Relaxed point defects in ZnGeIn2N4 (I-42m)

Each is one defect in a periodic cell, named by the atoms that it adds and removes. Nearby atoms may have rearranged, and its site needn't be the most stable one. Unless it was free, the lattice is the bulk crystal's, which may come from another functional.

One N vacancy (Ge8In16N31Zn8, charge +3), loosely relaxed in r2SCAN:
63
Lattice="-9.5481 0 0 0 -9.5481 0 -4.774 -4.774 9.3954" pbc="T T T"
Zn -4.731 -9.546 0.006
Ge -2.383 -7.178 0.003
Zn -9.549 -4.727 0.006
Ge -7.18 -2.383 0.002
N -3.492 -8.273 1.044
N -1.241 -6.052 1.021
N -8.278 -3.487 1.045
N -3.517 -3.514 1.031
N -6.056 -1.239 1.021
N -6.026 -6.022 1.079
N -1.322 -1.318 1.065
In -2.411 -9.567 2.351
In -4.739 -7.169 2.366
In -2.404 -4.757 2.352
In -7.169 -4.734 2.366
In -9.571 -2.408 2.352
In -4.757 -2.402 2.352
In -7.032 -9.718 2.522
In -9.718 -7.027 2.527
N -8.467 -10.68 3.669
N -3.667 -10.668 3.661
N -10.675 -8.469 3.664
N -5.88 -8.415 3.67
N -8.411 -5.878 3.669
N -3.655 -5.882 3.657
N -10.668 -3.669 3.661
N -5.882 -3.653 3.657
Ge -4.763 -9.568 4.712
Ge -9.546 -9.547 4.726
Zn -7.159 -7.158 4.716
Zn -2.407 -7.133 4.712
Ge -9.563 -4.762 4.712
Ge -4.771 -4.769 4.696
Zn -7.134 -2.407 4.715
Zn -2.393 -2.393 4.695
N -10.671 -10.664 5.743
N -5.889 -10.663 5.746
N -8.435 -8.432 5.739
N -3.668 -8.416 5.72
N -10.663 -5.886 5.744
N -5.888 -5.882 5.728
N -8.422 -3.662 5.724
N -3.658 -3.654 5.733
In -9.494 -11.919 6.999
In -4.773 -11.95 7.03
In -11.921 -9.489 6.996
In -7.157 -9.544 7.045
In -9.545 -7.156 7.045
In -4.791 -7.168 7.022
In -11.949 -4.771 7.027
In -7.171 -4.788 7.024
N -10.808 -13.053 8.357
N -6.023 -13.061 8.369
N -13.055 -10.801 8.353
N -8.264 -10.832 8.361
N -10.835 -8.265 8.361
N -6.047 -8.273 8.352
N -13.062 -6.019 8.366
N -8.276 -6.045 8.353
Ge -11.682 -11.679 9.168
Zn -5.027 -5.026 9.188
Zn -9.503 -9.506 9.357
Ge -7.187 -7.187 9.381

One N vacancy (Ge8In16N31Zn8, charge +1), loosely relaxed in r2SCAN:
63
Lattice="-9.5481 0 0 0 -9.5481 0 -4.774 -4.774 9.3954" pbc="T T T"
Zn -4.764 -9.551 0.018
Ge -2.378 -7.176 0.016
Zn -9.549 -4.765 0.017
Ge -7.179 -2.373 0.019
Ge -2.409 -2.411 0.006
N -3.5 -8.277 1.048
N -8.282 -3.493 1.05
N -1.223 -6.099 1.052
N -6.001 -5.999 1.069
N -3.512 -3.507 1.06
N -1.312 -1.308 1.078
N -6.101 -1.219 1.053
In -7.254 -9.435 2.288
In -9.431 -7.255 2.279
In -2.36 -4.798 2.345
In -4.798 -2.358 2.349
In -2.392 -9.538 2.373
In -4.75 -7.16 2.376
In -7.161 -4.746 2.374
In -9.541 -2.388 2.375
N -8.424 -10.633 3.648
N -10.631 -8.42 3.64
N -5.9 -8.437 3.64
N -8.435 -5.904 3.635
N -3.664 -10.66 3.662
N -3.648 -5.877 3.665
N -10.662 -3.665 3.659
N -5.881 -3.644 3.666
Zn -7.152 -11.913 4.686
Ge -4.79 -9.554 4.687
Ge -9.54 -9.538 4.705
Zn -7.16 -7.162 4.695
Zn -11.911 -7.146 4.676
Ge -9.556 -4.792 4.683
Ge -4.765 -4.762 4.696
Zn -2.389 -2.39 4.689
N -10.663 -10.657 5.74
N -8.434 -8.427 5.75
N -3.653 -8.427 5.715
N -10.662 -5.883 5.749
N -5.885 -5.881 5.731
N -8.445 -3.664 5.722
N -3.656 -3.652 5.744
N -5.883 -10.66 5.755
In -9.539 -11.93 7.036
In -11.93 -9.523 7.031
In -7.161 -9.549 7.049
In -4.782 -7.177 7.019
In -11.94 -4.767 7.042
In -7.181 -4.782 7.02
In -4.766 -11.938 7.05
In -9.548 -7.157 7.051
N -6.033 -13.071 8.365
N -10.831 -13.049 8.382
N -13.035 -10.821 8.378
N -8.263 -10.836 8.363
N -10.838 -8.254 8.367
N -6.046 -8.276 8.363
N -13.071 -6.027 8.363
N -8.275 -6.046 8.364
Zn -4.98 -4.977 9.247
Ge -11.834 -11.832 9.376
Zn -9.524 -9.518 9.385

One N vacancy (Ge8In16N31Zn8, charge -1), loosely relaxed in r2SCAN:
63
Lattice="-9.5481 0 0 0 -9.5481 0 -4.774 -4.774 9.3954" pbc="T T T"
Zn -4.801 -9.52 0.029
Ge -2.355 -7.177 0.017
Ge -7.22 -7.032 0.032
Ge -7.167 -2.372 0.023
Ge -2.417 -2.402 0.011
N -3.489 -8.272 1.047
N -5.997 -5.965 1.022
N -8.286 -3.484 1.049
N -1.188 -6.116 1.055
N -3.5 -3.519 1.059
N -1.316 -1.312 1.085
N -6.096 -1.227 1.074
In -9.322 -7.321 2.217
In -7.318 -9.495 2.332
In -4.788 -7.153 2.338
In -2.342 -4.82 2.332
In -4.791 -2.369 2.349
In -2.385 -9.528 2.383
In -7.155 -4.753 2.354
In -9.543 -2.389 2.389
N -10.615 -8.412 3.638
N -5.909 -8.449 3.621
N -8.432 -5.903 3.627
N -3.658 -5.881 3.64
N -8.431 -10.72 3.735
N -3.658 -10.668 3.661
N -10.67 -3.68 3.662
N -5.882 -3.652 3.671
Ge -9.538 -9.551 4.704
Ge -4.786 -9.544 4.673
Zn -7.16 -7.167 4.681
Zn -11.907 -7.139 4.66
Ge -9.552 -4.805 4.682
Ge -4.761 -4.774 4.69
Zn -11.933 -2.391 4.7
Zn -7.152 -2.404 4.726
N -10.666 -10.653 5.743
N -5.877 -10.661 5.74
N -8.432 -8.425 5.748
N -3.658 -8.395 5.676
N -5.886 -5.885 5.732
N -3.657 -3.664 5.741
N -10.673 -5.88 5.75
N -8.461 -3.692 5.757
In -4.748 -11.92 7.047
In -7.152 -9.551 7.036
In -11.93 -9.487 7.003
In -4.771 -7.18 7.019
In -9.546 -7.147 7.047
In -7.169 -4.786 7.042
In -9.564 -11.928 7.063
In -11.925 -4.742 7.067
N -13.061 -10.722 8.297
N -6.002 -13.079 8.373
N -10.869 -12.996 8.411
N -8.235 -10.84 8.356
N -6.059 -8.261 8.358
N -10.823 -8.239 8.364
N -13.06 -6.032 8.362
N -8.291 -6.033 8.384
Zn -4.936 -4.972 9.293
Zn -9.516 -9.522 9.369
Zn -4.777 -9.528 9.391

One N vacancy (Ge8In16N31Zn8, charge +2, atomic moments summing to 0.6 μB), relaxed in r2SCAN:
63
Lattice="-9.5481 0 0 0 -9.5481 0 -4.774 -4.774 9.3954" pbc="T T T"
Zn -4.751 -9.551 0.017
Ge -2.38 -7.179 0.012
Zn -9.551 -4.748 0.016
Ge -7.181 -2.377 0.013
Ge -2.41 -2.41 0.002
N -3.497 -8.276 1.048
N -1.225 -6.085 1.041
N -8.281 -3.491 1.048
N -6.087 -1.224 1.041
N -6.007 -6.003 1.071
N -3.513 -3.511 1.051
N -1.317 -1.312 1.077
In -2.403 -9.552 2.367
In -7.184 -9.526 2.372
In -9.522 -7.184 2.369
In -4.743 -7.164 2.374
In -2.371 -4.785 2.351
In -7.164 -4.738 2.373
In -9.555 -2.399 2.367
In -4.785 -2.372 2.351
N -8.421 -5.894 3.65
N -8.444 -10.654 3.658
N -3.667 -10.666 3.663
N -10.651 -8.441 3.653
N -5.893 -8.424 3.653
N -3.651 -5.877 3.661
N -10.664 -3.668 3.662
N -5.881 -3.648 3.662
Ge -4.785 -9.564 4.695
Ge -9.545 -9.543 4.717
Zn -7.158 -7.157 4.712
Zn -2.383 -7.141 4.685
Ge -9.561 -4.787 4.693
Ge -4.766 -4.764 4.696
Zn -7.146 -2.384 4.693
Zn -2.392 -2.392 4.691
N -10.669 -10.661 5.744
N -5.891 -10.665 5.75
N -8.436 -8.431 5.748
N -3.665 -8.422 5.713
N -10.665 -5.889 5.748
N -5.884 -5.879 5.733
N -8.436 -3.666 5.719
N -3.656 -3.652 5.74
In -9.515 -11.925 7.017
In -4.772 -11.944 7.039
In -11.927 -9.504 7.012
In -7.159 -9.546 7.048
In -9.547 -7.155 7.05
In -4.786 -7.173 7.023
In -11.944 -4.772 7.034
In -7.175 -4.784 7.024
N -10.818 -13.051 8.366
N -6.028 -13.066 8.369
N -13.048 -10.808 8.363
N -8.264 -10.835 8.364
N -10.837 -8.261 8.366
N -6.048 -8.275 8.361
N -13.067 -6.023 8.367
N -8.277 -6.045 8.362
Zn -4.997 -4.996 9.231
Ge -11.761 -11.758 9.274
Zn -9.505 -9.507 9.368

One Zn vacancy (Ge8In16N32Zn7, charge -2), relaxed in r2SCAN:
63
Lattice="-9.5481 0 0 0 -9.5481 0 -4.774 -4.774 9.3954" pbc="T T T"
Ge -7.12 -7.124 0.025
Ge -2.42 -2.423 0.027
N -3.518 -8.249 1.035
N -1.297 -6.027 1.035
N -8.248 -3.519 1.035
N -6.027 -1.298 1.034
N -8.155 -8.153 1.11
N -5.997 -5.996 1.051
N -3.548 -3.547 1.051
N -1.389 -1.388 1.11
In -7.179 -9.549 2.288
In -2.366 -9.546 2.29
In -9.547 -7.179 2.29
In -9.544 -2.366 2.289
In -4.78 -7.158 2.36
In -7.158 -4.781 2.361
In -2.386 -4.765 2.361
In -4.763 -2.387 2.361
N -8.425 -10.667 3.639
N -10.664 -8.428 3.638
N -5.889 -8.45 3.649
N -10.642 -3.656 3.649
N -3.653 -10.644 3.652
N -8.447 -5.892 3.652
N -3.661 -5.884 3.673
N -5.881 -3.663 3.673
Zn -7.156 -11.937 4.708
Ge -9.544 -9.548 4.668
Ge -4.772 -9.548 4.694
Zn -11.934 -7.159 4.707
Zn -7.16 -7.163 4.678
Ge -9.545 -4.774 4.693
Ge -4.77 -4.774 4.723
Zn -2.381 -2.384 4.677
N -10.656 -10.657 5.716
N -5.871 -10.665 5.737
N -8.435 -8.436 5.716
N -3.676 -8.429 5.737
N -10.664 -5.869 5.737
N -8.428 -3.674 5.736
N -3.651 -3.652 5.749
N -5.891 -5.892 5.75
In -9.534 -11.932 7.027
In -7.161 -9.558 7.028
In -11.93 -9.537 7.027
In -9.555 -7.163 7.028
In -4.77 -11.954 7.097
In -4.772 -7.141 7.099
In -11.952 -4.772 7.098
In -7.14 -4.775 7.097
N -6.166 -12.927 8.272
N -8.319 -10.774 8.339
N -10.77 -8.323 8.339
N -12.926 -6.167 8.274
N -10.799 -13.022 8.352
N -13.019 -10.803 8.351
N -6.071 -8.293 8.354
N -8.289 -6.074 8.352
Ge -7.193 -11.9 9.363
Zn -9.545 -9.547 9.391
Zn -4.771 -9.549 9.388
Ge -11.896 -7.198 9.362
Zn -9.545 -4.775 9.388

One Zn vacancy (Ge8In16N32Zn7, charge -1, atomic moments summing to 0.7 μB), relaxed in r2SCAN:
63
Lattice="-9.5481 0 0 0 -9.5481 0 -4.774 -4.774 9.3954" pbc="T T T"
Ge -7.119 -7.122 0.008
Zn -4.77 -4.777 -0.001
Ge -7.11 -2.434 0.002
Ge -2.423 -2.427 0.013
N -3.52 -8.249 1.037
N -6.009 -6.002 1.044
N -1.297 -6.025 1.037
N -8.253 -3.519 1.043
N -3.544 -3.539 1.045
N -6.026 -1.292 1.043
N -8.154 -8.156 1.11
N -1.394 -1.396 1.118
In -7.172 -9.551 2.306
In -2.369 -9.536 2.299
In -9.556 -7.175 2.297
In -9.541 -2.373 2.307
In -4.782 -7.155 2.362
In -7.159 -4.786 2.368
In -2.389 -4.762 2.363
In -4.758 -2.385 2.368
N -8.426 -10.665 3.642
N -10.663 -8.429 3.639
N -3.647 -10.642 3.652
N -5.888 -8.443 3.653
N -8.45 -5.899 3.651
N -3.661 -5.883 3.671
N -10.647 -3.657 3.654
N -5.88 -3.664 3.67
Zn -7.155 -11.937 4.704
Ge -9.544 -9.547 4.67
Ge -4.77 -9.545 4.693
Zn -11.934 -7.158 4.699
Zn -7.161 -7.163 4.681
Ge -9.546 -4.775 4.693
Ge -4.77 -4.774 4.718
Zn -2.381 -2.382 4.679
N -10.656 -10.656 5.717
N -5.872 -10.666 5.732
N -8.435 -8.435 5.718
N -3.669 -8.427 5.738
N -10.664 -5.876 5.738
N -5.89 -5.89 5.75
N -8.426 -3.673 5.733
N -3.654 -3.652 5.748
In -9.535 -11.933 7.021
In -7.158 -9.556 7.023
In -11.929 -9.543 7.026
In -9.549 -7.162 7.027
In -4.763 -11.942 7.083
In -4.785 -7.154 7.081
In -11.939 -4.76 7.079
In -7.15 -4.783 7.084
N -10.8 -13.026 8.35
N -6.183 -12.91 8.26
N -8.316 -10.776 8.336
N -10.777 -8.315 8.343
N -12.896 -6.196 8.253
N -13.024 -10.803 8.351
N -6.067 -8.293 8.353
N -8.289 -6.07 8.354
Ge -7.204 -11.89 9.383
Zn -4.772 -9.549 9.39
Zn -9.545 -4.774 9.39

One Ge vacancy (Ge7In16N32Zn8, charge -4), loosely relaxed in r2SCAN:
63
Lattice="-9.5481 0 0 0 -9.5481 0 -4.774 -4.774 9.3954" pbc="T T T"
Zn -9.547 -9.55 0.026
Ge -7.162 -7.163 0.015
Ge -2.386 -2.387 0.015
N -3.502 -8.282 1.005
N -6.04 -6.039 1.046
N -1.265 -6.045 1.005
N -8.285 -3.5 1
N -3.508 -3.507 1.048
N -6.048 -1.262 1.001
N -8.27 -8.27 1.066
N -1.278 -1.279 1.067
In -4.744 -7.173 2.329
In -2.373 -4.804 2.33
In -7.175 -4.744 2.326
In -4.805 -2.372 2.326
In -7.208 -9.579 2.423
In -2.341 -9.518 2.42
In -9.578 -7.207 2.42
In -9.515 -2.341 2.424
N -8.268 -10.827 3.626
N -3.697 -10.674 3.633
N -5.85 -8.422 3.632
N -10.823 -8.273 3.623
N -8.422 -5.851 3.632
N -3.684 -5.864 3.642
N -10.673 -3.698 3.634
N -5.855 -3.693 3.633
Ge -4.774 -9.548 4.696
Zn -7.129 -7.123 4.712
Zn -2.413 -7.135 4.677
Ge -9.548 -4.776 4.696
Ge -4.773 -4.776 4.697
Zn -7.129 -2.422 4.669
Zn -2.425 -2.421 4.712
N -10.844 -10.83 5.768
N -5.858 -10.672 5.756
N -3.698 -8.422 5.76
N -8.27 -8.252 5.766
N -10.675 -5.852 5.76
N -5.862 -5.856 5.757
N -8.425 -3.692 5.756
N -3.693 -3.687 5.758
In -9.582 -11.885 6.965
In -11.895 -9.578 6.976
In -7.215 -9.514 6.962
In -9.516 -7.201 6.976
In -4.749 -11.917 7.064
In -4.806 -7.176 7.063
In -7.179 -4.799 7.064
In -11.922 -4.744 7.063
N -6.041 -13.055 8.347
N -8.269 -10.827 8.323
N -10.826 -8.269 8.327
N -13.055 -6.041 8.344
N -10.813 -13.047 8.388
N -13.053 -10.813 8.394
N -6.05 -8.285 8.388
N -8.283 -6.043 8.394
Zn -9.55 -14.319 9.392
Ge -7.161 -11.934 9.379
Zn -9.546 -9.548 9.362
Zn -4.777 -9.546 9.392
Ge -11.934 -7.161 9.378

One Ge vacancy (Ge7In16N32Zn8, charge -2, atomic moments summing to 1.4 μB), loosely relaxed in r2SCAN:
63
Lattice="-9.5481 0 0 0 -9.5481 0 -4.774 -4.774 9.3954" pbc="T T T"
Zn -9.552 -9.545 0.019
Ge -7.165 -7.157 0.009
Ge -2.392 -2.383 0.01
N -3.501 -8.291 1.007
N -6.046 -6.039 1.038
N -1.257 -6.047 1.007
N -8.289 -3.494 1.012
N -3.509 -3.501 1.04
N -6.054 -1.257 1.013
N -8.28 -8.261 1.054
N -1.288 -1.268 1.055
In -4.749 -7.172 2.32
In -7.175 -4.752 2.327
In -2.377 -4.8 2.321
In -4.798 -2.371 2.328
In -7.205 -9.555 2.393
In -2.335 -9.504 2.422
In -9.591 -7.213 2.421
In -9.539 -2.345 2.391
N -8.25 -10.846 3.613
N -3.687 -10.668 3.635
N -5.864 -8.423 3.63
N -8.427 -5.861 3.634
N -3.688 -5.862 3.629
N -10.673 -3.684 3.629
N -5.869 -3.679 3.634
N -10.777 -8.319 3.679
Ge -4.778 -9.548 4.687
Zn -7.112 -7.109 4.657
Zn -2.416 -7.135 4.652
Ge -9.549 -4.771 4.686
Ge -4.775 -4.773 4.681
Zn -7.115 -2.434 4.703
Zn -2.436 -2.435 4.656
N -5.859 -10.675 5.748
N -3.702 -8.416 5.742
N -5.873 -5.864 5.742
N -10.682 -5.848 5.739
N -8.423 -3.69 5.748
N -3.682 -3.675 5.741
N -10.886 -10.897 5.857
N -8.198 -8.21 5.857
In -9.528 -11.942 7.028
In -7.153 -9.568 7.029
In -11.938 -9.52 7.003
In -9.577 -7.159 7
In -4.756 -11.931 7.058
In -4.795 -7.16 7.055
In -11.935 -4.754 7.054
In -7.167 -4.792 7.058
N -6.042 -13.055 8.344
N -8.27 -10.826 8.345
N -10.827 -8.269 8.337
N -13.057 -6.039 8.345
N -10.823 -13.046 8.372
N -13.04 -10.808 8.359
N -6.05 -8.274 8.373
N -8.289 -6.056 8.358
Ge -7.153 -11.943 9.393
Zn -9.549 -9.546 9.381
Zn -4.774 -9.548 9.391
Ge -11.943 -7.152 9.386
Zn -9.549 -4.774 9.391

One Ge vacancy (Ge7In16N32Zn8, charge -3, atomic moments summing to 0.7 μB), relaxed in r2SCAN:
63
Lattice="-9.5481 0 0 0 -9.5481 0 -4.774 -4.774 9.3954" pbc="T T T"
Zn -9.554 -9.543 0.021
Ge -7.163 -7.148 0.006
Ge -2.401 -2.385 0.006
N -3.512 -8.283 1.003
N -6.042 -6.035 1.047
N -1.265 -6.036 1.004
N -8.282 -3.49 1.024
N -3.513 -3.506 1.049
N -6.058 -1.265 1.024
N -8.285 -8.251 1.058
N -1.298 -1.263 1.058
In -4.739 -7.163 2.33
In -7.17 -4.753 2.335
In -2.385 -4.81 2.331
In -4.796 -2.378 2.336
In -7.167 -9.51 2.365
In -2.363 -9.51 2.416
In -9.585 -7.185 2.417
In -9.586 -2.381 2.364
N -8.159 -10.938 3.498
N -3.697 -10.673 3.642
N -5.853 -8.419 3.637
N -10.833 -8.263 3.612
N -8.422 -5.851 3.642
N -3.694 -5.855 3.648
N -10.677 -3.695 3.636
N -5.87 -3.679 3.646
Ge -4.779 -9.552 4.702
Zn -7.13 -7.126 4.712
Zn -2.417 -7.135 4.674
Ge -9.545 -4.77 4.701
Ge -4.779 -4.77 4.708
Zn -7.099 -2.453 4.74
Zn -2.423 -2.418 4.711
N -10.821 -10.854 5.769
N -5.866 -10.674 5.763
N -3.701 -8.426 5.758
N -8.244 -8.278 5.768
N -5.869 -5.857 5.758
N -10.672 -5.848 5.756
N -8.424 -3.683 5.765
N -3.692 -3.68 5.757
In -9.576 -11.897 7.005
In -11.879 -9.571 6.954
In -7.197 -9.52 7.004
In -9.525 -7.218 6.953
In -4.743 -11.918 7.073
In -4.804 -7.171 7.063
In -7.179 -4.805 7.074
In -11.924 -4.743 7.062
N -8.271 -10.824 8.339
N -10.829 -8.266 8.326
N -10.82 -13.054 8.4
N -6.044 -13.052 8.35
N -13.043 -10.791 8.38
N -6.042 -8.276 8.4
N -8.305 -6.054 8.38
N -13.058 -6.037 8.351
Ge -7.161 -11.934 9.388
Zn -9.551 -9.543 9.364
Zn -4.775 -9.546 9.392
Ge -11.936 -7.159 9.377
Zn -9.55 -4.773 9.392

One Ge vacancy (Ge7In16N32Zn8, charge -1, atomic moments summing to 2.1 μB), loosely relaxed in r2SCAN:
63
Lattice="-9.5481 0 0 0 -9.5481 0 -4.774 -4.774 9.3954" pbc="T T T"
Zn -9.546 -9.55 0.006
Ge -7.153 -7.153 0.003
Ge -2.395 -2.394 0.002
N -8.269 -8.272 1.042
N -3.498 -8.282 1.023
N -6.043 -6.039 1.043
N -1.266 -6.05 1.023
N -8.282 -3.498 1.028
N -3.508 -3.504 1.043
N -6.05 -1.266 1.028
N -1.276 -1.278 1.043
In -4.756 -7.162 2.33
In -7.162 -4.757 2.337
In -2.386 -4.791 2.33
In -4.793 -2.387 2.338
In -2.4 -9.58 2.356
In -7.161 -9.53 2.371
In -9.515 -7.149 2.356
In -9.566 -2.388 2.371
N -10.901 -8.196 3.516
N -8.228 -10.869 3.553
N -3.687 -10.676 3.649
N -5.857 -8.422 3.643
N -8.421 -5.862 3.649
N -3.681 -5.868 3.643
N -10.675 -3.691 3.643
N -5.87 -3.68 3.65
Ge -4.773 -9.548 4.7
Zn -7.115 -7.123 4.674
Zn -2.45 -7.101 4.729
Ge -9.549 -4.775 4.7
Ge -4.773 -4.775 4.7
Zn -7.112 -2.436 4.727
Zn -2.425 -2.432 4.674
N -3.676 -3.674 5.75
N -10.854 -10.849 5.819
N -5.863 -10.67 5.753
N -3.687 -8.42 5.752
N -8.245 -8.241 5.821
N -10.678 -5.862 5.751
N -5.874 -5.873 5.75
N -8.427 -3.685 5.752
In -9.542 -11.923 7.019
In -7.172 -9.556 7.02
In -11.925 -9.536 7.019
In -9.561 -7.17 7.019
In -4.756 -11.929 7.061
In -4.794 -7.166 7.065
In -11.931 -4.754 7.065
In -7.167 -4.792 7.061
N -8.268 -10.828 8.346
N -10.824 -8.271 8.349
N -6.041 -13.056 8.352
N -10.813 -13.046 8.374
N -13.045 -10.809 8.369
N -6.05 -8.284 8.375
N -8.287 -6.05 8.369
N -13.053 -6.044 8.352
Ge -7.154 -11.942 9.388
Zn -9.546 -9.549 9.382
Zn -4.773 -9.547 9.391
Ge -11.939 -7.157 9.392
Zn -9.55 -4.775 9.391

One In vacancy (Ge8In15N32Zn8, charge -3), loosely relaxed in r2SCAN:
63
Lattice="-9.5481 0 0 0 -9.5481 0 -4.774 -4.774 9.3954" pbc="T T T"
Zn -9.548 -9.48 0.023
Zn -4.78 -9.547 0.016
Ge -7.19 -7.193 0.013
Ge -2.353 -7.134 0.018
Zn -9.548 -4.844 0.024
Zn -4.768 -4.779 0.018
Ge -7.163 -2.389 0.017
Ge -2.383 -2.389 0.016
N -8.305 -8.262 0.97
N -3.497 -8.276 1.033
N -1.248 -6.052 0.974
N -6.053 -6.048 1.033
N -8.277 -3.512 1.04
N -1.271 -1.264 1.038
N -3.48 -3.51 1.066
N -6.072 -1.263 1.065
In -7.272 -9.444 2.322
In -4.773 -7.16 2.342
In -2.281 -4.874 2.324
In -4.777 -2.388 2.345
In -2.289 -9.45 2.369
In -7.263 -4.879 2.369
In -9.546 -2.386 2.352
N -3.655 -10.642 3.629
N -5.896 -3.682 3.628
N -8.434 -10.657 3.663
N -10.654 -8.416 3.713
N -5.9 -8.432 3.651
N -8.442 -5.908 3.721
N -3.647 -5.89 3.655
N -10.66 -3.664 3.662
Ge -9.579 -9.519 4.678
Ge -4.776 -9.546 4.677
Zn -11.858 -7.162 4.659
Zn -7.232 -7.16 4.664
Ge -9.516 -4.803 4.682
Ge -4.771 -4.776 4.678
Zn -7.163 -2.393 4.675
Zn -2.384 -2.381 4.674
N -10.665 -10.683 5.746
N -5.886 -10.661 5.733
N -3.678 -8.434 5.736
N -5.873 -5.885 5.737
N -3.665 -3.655 5.731
N -8.434 -3.636 5.747
N -8.435 -8.461 5.771
N -10.663 -5.859 5.772
In -9.549 -11.933 7.046
In -11.924 -9.541 7.022
In -9.548 -7.161 7.038
In -4.775 -7.161 7.043
In -7.172 -4.779 7.024
In -4.774 -11.933 7.053
In -7.16 -9.561 7.065
In -11.94 -4.763 7.063
N -10.799 -13.052 8.344
N -6.075 -13.052 8.318
N -13.018 -10.819 8.316
N -8.294 -10.824 8.347
N -13.046 -6.066 8.348
N -10.818 -8.272 8.359
N -6.047 -8.262 8.351
N -8.275 -6.053 8.357

One In vacancy (Ge8In15N32Zn8, charge -2, atomic moments summing to 0.7 μB), loosely relaxed in r2SCAN:
63
Lattice="-9.5481 0 0 0 -9.5481 0 -4.774 -4.774 9.3954" pbc="T T T"
Zn -9.542 -9.477 0.025
Zn -4.781 -9.545 0.012
Ge -7.195 -7.198 0.011
Ge -2.346 -7.132 0.015
Zn -9.552 -4.846 0.023
Zn -4.766 -4.779 0.012
Ge -7.165 -2.392 0.014
Ge -2.382 -2.385 0.015
N -8.31 -8.254 0.987
N -3.494 -8.27 1.027
N -6.055 -6.054 1.024
N -1.244 -6.057 0.988
N -8.284 -3.515 1.04
N -1.266 -1.258 1.04
N -3.484 -3.504 1.06
N -6.067 -1.269 1.059
In -7.252 -9.449 2.304
In -2.295 -9.448 2.341
In -4.773 -7.161 2.331
In -7.254 -4.877 2.336
In -2.302 -4.87 2.308
In -9.546 -2.385 2.348
In -4.776 -2.388 2.341
N -3.634 -10.636 3.624
N -5.889 -8.44 3.642
N -3.661 -5.884 3.646
N -5.917 -3.689 3.622
N -8.429 -10.65 3.652
N -10.666 -3.67 3.65
N -10.684 -8.42 3.772
N -8.411 -5.901 3.773
Ge -9.531 -9.532 4.704
Ge -4.769 -9.546 4.674
Zn -7.189 -7.194 4.679
Zn -11.909 -7.133 4.679
Ge -9.567 -4.79 4.706
Ge -4.78 -4.777 4.675
Zn -7.16 -2.386 4.673
Zn -2.387 -2.388 4.674
N -10.664 -10.668 5.726
N -5.879 -10.662 5.725
N -3.669 -8.433 5.731
N -5.886 -5.889 5.729
N -8.433 -3.653 5.725
N -3.671 -3.657 5.724
N -8.42 -8.45 5.779
N -10.68 -5.87 5.778
In -9.546 -11.934 7.039
In -11.927 -9.544 7.032
In -4.776 -7.161 7.045
In -7.168 -4.777 7.034
In -4.773 -11.934 7.054
In -7.144 -9.562 7.073
In -9.549 -7.16 7.052
In -11.954 -4.761 7.073
N -6.07 -13.052 8.319
N -10.8 -13.046 8.335
N -13.021 -10.821 8.317
N -8.289 -10.827 8.339
N -10.82 -8.276 8.359
N -6.043 -8.259 8.354
N -13.053 -6.068 8.352
N -8.273 -6.049 8.358

One interstitial N atom (Ge8In16N33Zn8, charge +1, atomic moments summing to 1.4 μB), loosely relaxed in r2SCAN:
65
Lattice="-9.5481 0 0 0 -9.5481 0 -4.774 -4.774 9.3954" pbc="T T T"
N -3.476 -8.277 1.031
N -1.252 -6.048 1.022
N -5.91 -5.939 1.021
N -8.258 -3.495 1.028
N -3.501 -3.519 1.025
N -6.031 -1.266 1.022
N -1.33 -1.344 1.036
N -8.88 -8.723 1.184
N -7.821 -7.969 1.266
In -2.37 -9.559 2.335
In -4.733 -7.155 2.344
In -7.137 -4.765 2.334
In -2.384 -4.76 2.336
In -9.535 -2.381 2.331
In -4.745 -2.408 2.336
In -7.013 -9.688 2.51
In -9.7 -7.059 2.512
N -3.638 -10.674 3.642
N -10.648 -3.656 3.638
N -8.428 -10.694 3.689
N -10.701 -8.456 3.711
N -5.822 -8.422 3.686
N -8.41 -5.869 3.661
N -3.634 -5.882 3.657
N -5.866 -3.663 3.652
Ge -9.538 -9.556 4.708
Ge -4.717 -9.562 4.707
Zn -7.14 -7.162 4.681
Zn -2.405 -7.144 4.727
Ge -9.54 -4.751 4.692
Ge -4.751 -4.773 4.694
Zn -11.92 -2.391 4.684
Zn -7.116 -2.416 4.719
N -10.649 -10.672 5.736
N -5.846 -10.669 5.732
N -8.415 -8.433 5.72
N -3.634 -8.436 5.738
N -10.648 -5.869 5.727
N -5.87 -5.893 5.719
N -8.409 -3.663 5.713
N -3.64 -3.657 5.732
In -9.482 -11.923 7.002
In -4.739 -11.943 7.048
In -7.13 -9.552 7.016
In -11.897 -9.519 7.022
In -9.535 -7.154 7.018
In -4.774 -7.189 7.014
In -11.917 -4.759 7.041
In -7.172 -4.802 7.002
N -6.052 -13.066 8.307
N -10.762 -13.03 8.328
N -13.003 -10.807 8.349
N -8.228 -10.827 8.329
N -10.8 -8.256 8.339
N -6.033 -8.29 8.342
N -13.039 -6.06 8.318
N -8.267 -6.06 8.337
Zn -4.999 -5.021 9.177
Ge -11.708 -11.751 9.285
Ge -7.139 -11.951 9.378
Zn -14.302 -9.542 9.39
Zn -9.47 -9.509 9.351
Ge -11.924 -7.161 9.38
Ge -7.18 -7.204 9.371
Zn -9.508 -4.775 9.382
